Relaxed surfaces of Sr2Nb5O9 (P4/mmm)

Miller indices refer to the conventional cell with roughly a = 4.1 Å, c = 12.0 Å. A slab's termination, or an adsorbate's site, needn't be the most stable one. Unless it was free, the lattice is the bulk crystal's, which may come from another functional.

A (001) slab (10 Nb, 18 O and 4 Sr atoms), relaxed in RPBE with the first 16 atoms held:
32
Lattice="4.1994 0 0 0 8.3988 0 0 0 27.6178" pbc="T T F"
O 2.1 2.1 11.734
O 2.1 6.299 11.734
Sr 0 0 11.832
Sr 0 4.199 11.832
O 2.1 0 13.726
O 0 2.1 13.726
O 2.1 4.199 13.726
O 0 6.299 13.726
Nb 2.1 2.1 13.867
Nb 2.1 6.299 13.867
O 0 0 15.875
Nb 2.1 0 15.875
Nb 0 2.1 15.875
O 0 4.199 15.875
Nb 2.1 4.199 15.875
Nb 0 6.299 15.875
O 2.1 1.636 7.906
O 2.1 6.763 7.906
Sr 0 0 8.006
Nb 2.1 2.143 9.672
Nb 2.1 6.256 9.672
O 0 2.047 9.824
O 2.1 4.199 9.79
O 0 6.352 9.824
O 2.1 0 10.048
Nb 2.1 2.029 17.91
Nb 2.1 6.369 17.91
O 2.1 0 18.002
O 0 2.163 18.022
O 2.1 4.199 18.021
O 0 6.236 18.022
Sr 0 4.199 19.565

A (001) slab with N added as an adsorbate (1 N, 20 Nb, 36 O and 8 Sr atoms), relaxed in RPBE with the first 50 atoms held:
65
Lattice="8.3988 0 0 0 8.3988 0 0 0 27.6178" pbc="T T F"
O 2.1 1.636 6.656
O 6.299 1.636 6.656
O 2.1 6.763 6.656
O 6.299 6.763 6.656
Sr 0 0 6.756
Sr 4.199 0 6.756
Nb 2.1 2.143 8.422
Nb 6.299 2.143 8.422
Nb 2.1 6.256 8.422
Nb 6.299 6.256 8.422
O 2.1 4.199 8.54
O 6.299 4.199 8.54
O 0 2.047 8.574
O 4.199 2.047 8.574
O 0 6.352 8.574
O 4.199 6.352 8.574
O 2.1 0 8.798
O 6.299 0 8.798
O 2.1 2.1 10.484
O 6.299 2.1 10.484
O 2.1 6.299 10.484
O 6.299 6.299 10.484
Sr 0 0 10.582
Sr 4.199 0 10.582
Sr 0 4.199 10.582
Sr 4.199 4.199 10.582
O 2.1 0 12.476
O 6.299 0 12.476
O 0 2.1 12.476
O 4.199 2.1 12.476
O 2.1 4.199 12.476
O 6.299 4.199 12.476
O 0 6.299 12.476
O 4.199 6.299 12.476
Nb 2.1 2.1 12.617
Nb 6.299 2.1 12.617
Nb 2.1 6.299 12.617
Nb 6.299 6.299 12.617
O 0 0 14.625
Nb 2.1 0 14.625
O 4.199 0 14.625
Nb 6.299 0 14.625
Nb 0 2.1 14.625
Nb 4.199 2.1 14.625
O 0 4.199 14.625
Nb 2.1 4.199 14.625
O 4.199 4.199 14.625
Nb 6.299 4.199 14.625
Nb 0 6.299 14.625
Nb 4.199 6.299 14.625
Nb 6.299 2.06 16.667
O 2.1 4.222 16.712
Nb 2.1 6.361 16.658
Nb 6.299 6.379 16.676
O 6.299 0.016 16.751
O 0.012 2.164 16.765
O 4.187 2.164 16.765
O 6.299 4.198 16.774
O 0.001 6.23 16.775
O 4.198 6.23 16.775
O 2.1 8.391 16.778
Nb 2.1 2.002 17.136
Sr 0.074 4.154 18.416
Sr 4.125 4.154 18.416
N 2.1 2.561 18.844

A (001) slab (20 Nb, 36 O and 8 Sr atoms), relaxed in RPBE with the first 50 atoms held:
64
Lattice="8.3988 0 0 0 8.3988 0 0 0 27.6178" pbc="T T F"
O 2.1 1.636 6.656
O 6.299 1.636 6.656
O 2.1 6.763 6.656
O 6.299 6.763 6.656
Sr 0 0 6.756
Sr 4.199 0 6.756
Nb 2.1 2.143 8.422
Nb 6.299 2.143 8.422
Nb 2.1 6.256 8.422
Nb 6.299 6.256 8.422
O 2.1 4.199 8.54
O 6.299 4.199 8.54
O 0 2.047 8.574
O 4.199 2.047 8.574
O 0 6.352 8.574
O 4.199 6.352 8.574
O 2.1 0 8.798
O 6.299 0 8.798
O 2.1 2.1 10.484
O 6.299 2.1 10.484
O 2.1 6.299 10.484
O 6.299 6.299 10.484
Sr 0 0 10.582
Sr 4.199 0 10.582
Sr 0 4.199 10.582
Sr 4.199 4.199 10.582
O 2.1 0 12.476
O 6.299 0 12.476
O 0 2.1 12.476
O 4.199 2.1 12.476
O 2.1 4.199 12.476
O 6.299 4.199 12.476
O 0 6.299 12.476
O 4.199 6.299 12.476
Nb 2.1 2.1 12.617
Nb 6.299 2.1 12.617
Nb 2.1 6.299 12.617
Nb 6.299 6.299 12.617
O 0 0 14.625
Nb 2.1 0 14.625
O 4.199 0 14.625
Nb 6.299 0 14.625
Nb 0 2.1 14.625
Nb 4.199 2.1 14.625
O 0 4.199 14.625
Nb 2.1 4.199 14.625
O 4.199 4.199 14.625
Nb 6.299 4.199 14.625
Nb 0 6.299 14.625
Nb 4.199 6.299 14.625
Nb 2.1 2.027 16.656
Nb 6.299 2.027 16.656
Nb 2.1 6.372 16.656
Nb 6.299 6.372 16.656
O 2.1 0 16.753
O 6.299 0 16.753
O 0 2.169 16.773
O 4.199 2.169 16.773
O 2.1 4.199 16.768
O 6.299 4.199 16.768
O 0 6.23 16.773
O 4.199 6.23 16.773
Sr 0 4.199 18.305
Sr 4.199 4.199 18.305
